Relaxed structures from a DFT study of SiH3(NiPr2) adsorbed on amorphous Al2O3 with 7.2 OH per nm²

They can include metastable forms and reference structures, such as a clean host or a free molecule. Learned potentials proposed many of the starting structures, and made any amorphous part.

A slab (Al36C6H31NO61Si), relaxed in r2SCAN+rVV10 with the first 52 atoms held:
136
Lattice="10.3634 0 0 -0.0736 10.699 0 0 0 33" pbc="T T F"
H 0.559 4.656 5
H 9.607 0.713 5.199
H 5.632 10.403 5.731
O 0.467 5.129 5.829
O 9.748 10.666 5.761
H 9.216 6.821 6.071
O 5.081 10.394 6.52
H 5.85 3.325 6.611
H 1.074 0.032 6.696
O 8.667 6.339 6.703
O 9.895 2.857 6.856
O 7.309 9.059 6.923
O 7.394 1.112 7.008
O 5.21 2.731 7.013
O 2.407 3.369 7.13
Al 9.449 4.684 7.081
Al 1.776 5.05 7.104
O 2.843 6.349 7.106
Al 8.641 10.293 7.097
O 1.708 0.529 7.281
Al 1.059 2.227 7.485
Al 5.694 1.061 7.626
O 7.882 4.029 7.639
O 9.609 8.793 7.656
Al 5.698 9.097 7.78
Al 8.473 2.212 7.85
Al 8.071 7.673 7.858
O 3.776 9.044 8.201
Al 3.864 3.176 8.336
O 0.419 4.942 8.326
O 9.387 0.712 8.424
Al 3.141 7.388 8.432
O 4.031 1.361 8.509
O 6.329 7.542 8.528
Al 2.936 10.63 8.5
O 5.972 10.427 8.972
Al 6.879 4.149 9.114
O 0.801 2.328 9.245
O 5.134 4.168 9.174
Al 10.305 8.272 9.16
O 1.593 7.613 9.329
O 9.011 7.104 9.36
O 7.605 2.534 9.503
O 2.728 4.054 9.619
Al 0.226 0.58 9.739
O 4.096 6.629 9.674
Al 0.954 4.024 9.782
O 1.936 10.629 9.955
O 7.274 5.504 10.122
Al 5.875 6.843 10.183
O 9.971 9.604 10.252
Al 4.009 4.947 10.604
Al 5.885 10.12 10.64
Al 8.893 5.934 10.701
O 10.056 4.547 10.952
Al 8.016 1.815 11.087
Al 1.99 7.265 11.082
O 9.743 1.325 11.215
O 6.371 8.449 11.196
O 4.386 10.537 11.492
O 6.884 0.555 11.576
O 2.482 5.649 11.576
O 5.233 5.973 11.619
O 0.269 7.416 11.659
Al 2.552 10.399 11.69
O 4.512 3.563 11.761
Al 10.097 9.119 11.896
O 2.73 8.534 12.062
O 7.638 3.125 12.175
O 2.31 1.425 12.336
O 8.612 5.922 12.512
O 0.875 10.225 12.538
Al 0.39 1.203 12.724
Al 3.495 2.59 12.836
Al 6.014 3.333 12.766
Al 9.671 4.354 12.81
Al 7.067 8.509 12.878
Al 5.353 0.236 13.032
O 8.817 8.601 12.952
O 0.313 2.918 13.33
Al 2.27 5.355 13.32
Al 5.127 6.147 13.32
O 5.077 1.913 13.492
O 0.548 5.507 13.538
Al 9.954 7.033 13.455
H 1.238 3.247 13.657
O 2.653 3.748 13.819
O 6.487 7.147 13.811
O 6.624 9.996 13.786
O 9.397 0.932 13.945
O 6.043 4.716 13.896
O 3.494 6.576 13.891
Al 2.844 8.342 13.933
O 3.897 9.971 13.889
Al 7.638 5.627 14.094
O 0.981 8.037 14.171
O 8.65 4.135 14.341
Al 8.016 10.687 14.681
Al 9.116 2.509 14.897
O 8.853 6.737 14.944
H 3.914 10.069 14.857
H 0.83 8.372 15.063
H 8.562 7.585 15.339
O 7.584 1.576 15.39
O 2.981 8.644 15.698
H 5.042 3.369 15.848
O 8.478 9.427 15.792
H 3.718 1.225 16.08
H 6.918 1.795 16.103
O 10.079 2.528 16.325
H 3.009 7.9 16.298
H 0.317 3.255 16.477
H 9.068 9.657 16.512
H 7.232 4.321 16.585
H 5.902 5.501 16.557
H 5.381 10.345 16.641
C 5.238 3.499 16.917
C 6.282 4.602 17.049
H 3.536 4.81 17.04
Si 4.677 0.812 17.131
N 5.758 2.172 17.375
H 3.156 3.148 17.463
C 3.917 3.926 17.559
H 7.725 0.406 17.82
H 6.48 4.866 18.089
H 3.93 0.403 18.349
H 7.49 2.828 18.333
C 6.658 2.152 18.558
H 4.026 4.172 18.615
C 7.258 0.762 18.737
H 6.504 0.032 19.049
H 8.02 0.797 19.516
H 5.685 3.649 19.82
C 5.994 2.606 19.857
H 5.114 1.996 20.075
H 6.695 2.498 20.687

A slab (Al36C6H31NO61Si), relaxed in r2SCAN+rVV10 with the first 52 atoms held:
136
Lattice="10.3634 0 0 -0.0736 10.699 0 0 0 33" pbc="T T F"
H 0.559 4.656 5
H 9.607 0.713 5.199
H 5.632 10.403 5.731
O 0.467 5.129 5.829
O 9.748 10.666 5.761
H 9.216 6.821 6.071
O 5.081 10.394 6.52
H 5.85 3.325 6.611
H 1.074 0.032 6.696
O 8.667 6.339 6.703
O 9.895 2.857 6.856
O 7.309 9.059 6.923
O 7.394 1.112 7.008
O 5.21 2.731 7.013
O 2.407 3.369 7.13
Al 9.449 4.684 7.081
Al 1.776 5.05 7.104
O 2.843 6.349 7.106
Al 8.641 10.293 7.097
O 1.708 0.529 7.281
Al 1.059 2.227 7.485
Al 5.694 1.061 7.626
O 7.882 4.029 7.639
O 9.609 8.793 7.656
Al 5.698 9.097 7.78
Al 8.473 2.212 7.85
Al 8.071 7.673 7.858
O 3.776 9.044 8.201
Al 3.864 3.176 8.336
O 0.419 4.942 8.326
O 9.387 0.712 8.424
Al 3.141 7.388 8.432
O 4.031 1.361 8.509
O 6.329 7.542 8.528
Al 2.936 10.63 8.5
O 5.972 10.427 8.972
Al 6.879 4.149 9.114
O 0.801 2.328 9.245
O 5.134 4.168 9.174
Al 10.305 8.272 9.16
O 1.593 7.613 9.329
O 9.011 7.104 9.36
O 7.605 2.534 9.503
O 2.728 4.054 9.619
Al 0.226 0.58 9.739
O 4.096 6.629 9.674
Al 0.954 4.024 9.782
O 1.936 10.629 9.955
O 7.274 5.504 10.122
Al 5.875 6.843 10.183
O 9.971 9.604 10.252
Al 4.009 4.947 10.604
Al 5.886 10.118 10.639
Al 8.894 5.934 10.702
O 10.056 4.547 10.954
Al 8.011 1.816 11.088
Al 1.985 7.265 11.083
O 9.74 1.329 11.207
O 6.373 8.449 11.196
O 4.387 10.534 11.488
O 6.884 0.55 11.579
O 2.478 5.648 11.572
O 5.232 5.974 11.623
O 0.261 7.414 11.658
Al 2.553 10.396 11.692
O 4.509 3.568 11.76
Al 10.096 9.118 11.898
O 2.724 8.532 12.065
O 7.624 3.125 12.172
O 2.305 1.427 12.321
O 8.612 5.92 12.514
O 0.871 10.228 12.54
Al 0.388 1.209 12.71
Al 3.491 2.588 12.823
Al 6.006 3.339 12.769
Al 9.676 4.355 12.812
Al 7.063 8.511 12.879
Al 5.353 0.238 13.03
O 8.815 8.609 12.962
O 0.315 2.919 13.327
Al 2.271 5.354 13.315
Al 5.123 6.15 13.326
O 5.071 1.915 13.485
O 0.551 5.512 13.541
Al 9.953 7.034 13.462
H 1.248 3.247 13.648
O 2.644 3.743 13.808
O 6.488 7.147 13.809
O 6.621 9.997 13.793
O 9.38 0.939 13.915
O 6.037 4.717 13.909
O 3.485 6.577 13.887
Al 2.84 8.345 13.942
O 3.875 9.989 13.876
Al 7.636 5.623 14.091
O 0.969 8.048 14.181
O 8.646 4.122 14.337
Al 8.039 10.664 14.673
H 3.874 10.13 14.839
Al 9.127 2.499 14.895
O 8.85 6.724 14.946
H 0.738 8.522 14.99
H 8.573 7.574 15.349
O 7.629 1.531 15.456
O 3.025 8.653 15.695
H 4.639 3.132 15.847
O 8.554 9.396 15.754
H 4.567 0.711 16.018
H 7.107 1.673 16.291
O 10.123 2.517 16.302
H 6.901 4.024 16.285
H 2.847 7.941 16.308
H 0.394 3.224 16.417
H 8.901 9.654 16.609
C 4.392 3.388 16.878
H 4.079 4.434 16.886
H 3.534 2.788 17.193
C 6.701 4.178 17.347
Si 4.99 0.513 17.417
H 6.376 5.212 17.489
H 5.671 9.945 17.535
N 6.11 1.813 17.807
C 5.599 3.217 17.79
H 8.795 1.105 17.874
H 7.637 4.039 17.888
H 3.782 0.455 18.281
H 7.748 10.383 18.356
C 8.173 0.673 18.661
H 5.295 3.474 18.816
C 6.997 1.583 18.99
H 7.41 2.563 19.242
H 8.795 0.543 19.549
H 5.873 0.056 20.058
C 6.224 1.081 20.208
H 5.357 1.71 20.419
H 6.865 1.08 21.092

A slab (Al36C6H31NO61Si), relaxed in r2SCAN+rVV10 with the first 52 atoms held:
136
Lattice="10.3634 0 0 -0.0736 10.699 0 0 0 33" pbc="T T F"
H 0.559 4.656 5
H 9.607 0.713 5.199
H 5.632 10.403 5.731
O 0.467 5.129 5.829
O 9.748 10.666 5.761
H 9.216 6.821 6.071
O 5.081 10.394 6.52
H 5.85 3.325 6.611
H 1.074 0.032 6.696
O 8.667 6.339 6.703
O 9.895 2.857 6.856
O 7.309 9.059 6.923
O 7.394 1.112 7.008
O 5.21 2.731 7.013
O 2.407 3.369 7.13
Al 9.449 4.684 7.081
Al 1.776 5.05 7.104
O 2.843 6.349 7.106
Al 8.641 10.293 7.097
O 1.708 0.529 7.281
Al 1.059 2.227 7.485
Al 5.694 1.061 7.626
O 7.882 4.029 7.639
O 9.609 8.793 7.656
Al 5.698 9.097 7.78
Al 8.473 2.212 7.85
Al 8.071 7.673 7.858
O 3.776 9.044 8.201
Al 3.864 3.176 8.336
O 0.419 4.942 8.326
O 9.387 0.712 8.424
Al 3.141 7.388 8.432
O 4.031 1.361 8.509
O 6.329 7.542 8.528
Al 2.936 10.63 8.5
O 5.972 10.427 8.972
Al 6.879 4.149 9.114
O 0.801 2.328 9.245
O 5.134 4.168 9.174
Al 10.305 8.272 9.16
O 1.593 7.613 9.329
O 9.011 7.104 9.36
O 7.605 2.534 9.503
O 2.728 4.054 9.619
Al 0.226 0.58 9.739
O 4.096 6.629 9.674
Al 0.954 4.024 9.782
O 1.936 10.629 9.955
O 7.274 5.504 10.122
Al 5.875 6.843 10.183
O 9.971 9.604 10.252
Al 4.009 4.947 10.604
Al 5.888 10.115 10.637
Al 8.893 5.936 10.703
O 10.056 4.548 10.955
Al 8.011 1.816 11.088
Al 1.985 7.264 11.083
O 9.739 1.328 11.209
O 6.376 8.448 11.197
O 4.388 10.535 11.481
O 6.883 0.55 11.578
O 2.478 5.648 11.575
O 5.232 5.975 11.622
O 0.261 7.413 11.658
Al 2.555 10.397 11.693
O 4.506 3.57 11.761
Al 10.096 9.118 11.898
O 2.724 8.532 12.063
O 7.623 3.124 12.172
O 2.305 1.429 12.324
O 8.611 5.923 12.515
O 0.873 10.227 12.54
Al 0.389 1.208 12.712
Al 3.49 2.591 12.829
Al 6.005 3.34 12.768
Al 9.677 4.36 12.812
Al 7.064 8.511 12.881
Al 5.357 0.242 13.02
O 8.817 8.609 12.964
O 0.313 2.919 13.329
Al 2.271 5.355 13.318
Al 5.121 6.152 13.324
O 5.073 1.916 13.481
O 0.551 5.515 13.542
Al 9.95 7.035 13.464
H 1.243 3.247 13.654
O 2.647 3.745 13.817
O 6.486 7.147 13.812
O 6.619 9.998 13.792
O 9.384 0.935 13.921
O 6.034 4.718 13.907
O 3.485 6.581 13.89
Al 2.839 8.35 13.939
O 3.875 9.994 13.863
Al 7.633 5.622 14.094
O 0.967 8.049 14.182
O 8.647 4.127 14.334
Al 8.03 10.674 14.679
H 3.857 10.15 14.822
Al 9.124 2.502 14.884
O 8.847 6.726 14.948
H 0.734 8.536 14.982
O 7.612 1.551 15.428
H 8.568 7.572 15.354
O 3.019 8.679 15.688
O 8.535 9.413 15.772
H 4.249 0.995 15.914
H 5.089 3.225 16.084
H 7.031 1.732 16.22
O 10.105 2.531 16.301
H 2.823 7.986 16.318
H 0.368 3.244 16.422
H 6.083 5.318 16.583
H 8.886 9.674 16.625
H 7.391 4.119 16.693
C 5.381 3.373 17.129
C 6.456 4.457 17.145
Si 4.824 0.694 17.244
H 5.555 10.149 17.211
H 3.764 4.764 17.449
N 5.902 2.042 17.569
H 3.348 3.103 17.876
C 4.149 3.845 17.898
H 8.594 1.525 17.956
H 3.708 0.524 18.208
H 6.673 4.815 18.153
H 7.625 0.111 18.443
C 7.909 1.133 18.71
C 6.667 2.01 18.85
H 4.393 4.06 18.941
H 7.006 3.031 19.034
H 8.442 1.089 19.662
H 5.57 0.511 19.987
C 5.834 1.571 20.054
H 4.909 2.141 20.142
H 6.409 1.703 20.973

A slab (Al36C6H31NO61Si), relaxed in r2SCAN+rVV10 with the first 52 atoms held:
136
Lattice="10.3634 0 0 -0.0736 10.699 0 0 0 33" pbc="T T F"
H 0.559 4.656 5
H 9.607 0.713 5.199
H 5.632 10.403 5.731
O 0.467 5.129 5.829
O 9.748 10.666 5.761
H 9.216 6.821 6.071
O 5.081 10.394 6.52
H 5.85 3.325 6.611
H 1.074 0.032 6.696
O 8.667 6.339 6.703
O 9.895 2.857 6.856
O 7.309 9.059 6.923
O 7.394 1.112 7.008
O 5.21 2.731 7.013
O 2.407 3.369 7.13
Al 9.449 4.684 7.081
Al 1.776 5.05 7.104
O 2.843 6.349 7.106
Al 8.641 10.293 7.097
O 1.708 0.529 7.281
Al 1.059 2.227 7.485
Al 5.694 1.061 7.626
O 7.882 4.029 7.639
O 9.609 8.793 7.656
Al 5.698 9.097 7.78
Al 8.473 2.212 7.85
Al 8.071 7.673 7.858
O 3.776 9.044 8.201
Al 3.864 3.176 8.336
O 0.419 4.942 8.326
O 9.387 0.712 8.424
Al 3.141 7.388 8.432
O 4.031 1.361 8.509
O 6.329 7.542 8.528
Al 2.936 10.63 8.5
O 5.972 10.427 8.972
Al 6.879 4.149 9.114
O 0.801 2.328 9.245
O 5.134 4.168 9.174
Al 10.305 8.272 9.16
O 1.593 7.613 9.329
O 9.011 7.104 9.36
O 7.605 2.534 9.503
O 2.728 4.054 9.619
Al 0.226 0.58 9.739
O 4.096 6.629 9.674
Al 0.954 4.024 9.782
O 1.936 10.629 9.955
O 7.274 5.504 10.122
Al 5.875 6.843 10.183
O 9.971 9.604 10.252
Al 4.009 4.947 10.604
Al 5.896 10.124 10.643
Al 8.887 5.938 10.713
O 10.046 4.545 10.951
Al 8.028 1.819 11.086
Al 1.987 7.263 11.078
O 9.75 1.319 11.22
O 6.374 8.447 11.194
O 4.393 10.536 11.496
O 6.891 0.565 11.576
O 2.475 5.646 11.565
O 5.236 5.971 11.617
O 0.265 7.423 11.664
Al 2.557 10.393 11.686
O 4.529 3.557 11.753
Al 10.091 9.126 11.896
O 2.741 8.529 12.048
O 7.673 3.127 12.195
O 2.309 1.425 12.325
O 8.596 5.926 12.532
O 0.888 10.213 12.531
Al 0.409 1.193 12.72
Al 3.499 2.589 12.819
Al 6.03 3.331 12.768
Al 9.628 4.351 12.811
Al 7.062 8.489 12.877
Al 5.343 0.234 13.041
O 8.812 8.626 12.96
O 0.28 2.906 13.346
Al 2.259 5.352 13.308
Al 5.138 6.132 13.32
Al 9.963 7.027 13.448
O 5.078 1.914 13.496
O 0.537 5.492 13.521
H 1.211 3.248 13.661
O 2.629 3.737 13.785
O 6.483 7.144 13.833
O 6.61 9.979 13.778
O 6.041 4.702 13.899
O 3.501 6.564 13.864
Al 2.85 8.327 13.909
O 3.868 9.997 13.891
O 9.438 0.89 13.96
Al 7.633 5.633 14.197
O 1.005 8.024 14.172
O 8.654 4.136 14.385
Al 8.038 10.639 14.642
Al 9.172 2.497 14.861
O 8.9 6.773 14.944
H 3.834 10.068 14.863
H 0.932 8.157 15.127
O 7.587 1.559 15.293
H 8.611 7.619 15.348
O 2.982 8.568 15.69
O 8.425 9.418 15.817
H 6.873 1.841 15.866
H 3.764 4.073 15.982
H 1.477 4.56 16.24
H 7.004 5.666 16.185
H 2.299 6.121 16.159
H 3.524 7.942 16.169
O 10.149 2.446 16.278
H 6.114 3.453 16.536
H 9.016 9.661 16.532
H 10.255 3.229 16.816
C 2.172 5.221 16.762
C 3.484 4.474 16.962
H 5.574 7.845 17.002
Si 6.197 4.807 17.123
N 4.604 5.368 17.366
H 2.524 2.608 17.47
H 1.715 5.511 17.713
C 3.271 3.283 17.897
H 3.401 6.973 17.92
H 4.197 2.719 18.039
C 5.44 7.576 18.052
C 4.348 6.524 18.239
H 7.046 4.767 18.344
H 6.403 7.224 18.435
H 5.189 8.481 18.606
H 2.917 3.601 18.879
C 4.205 6.153 19.716
H 3.367 5.476 19.876
H 5.112 5.663 20.076
H 4.036 7.047 20.32
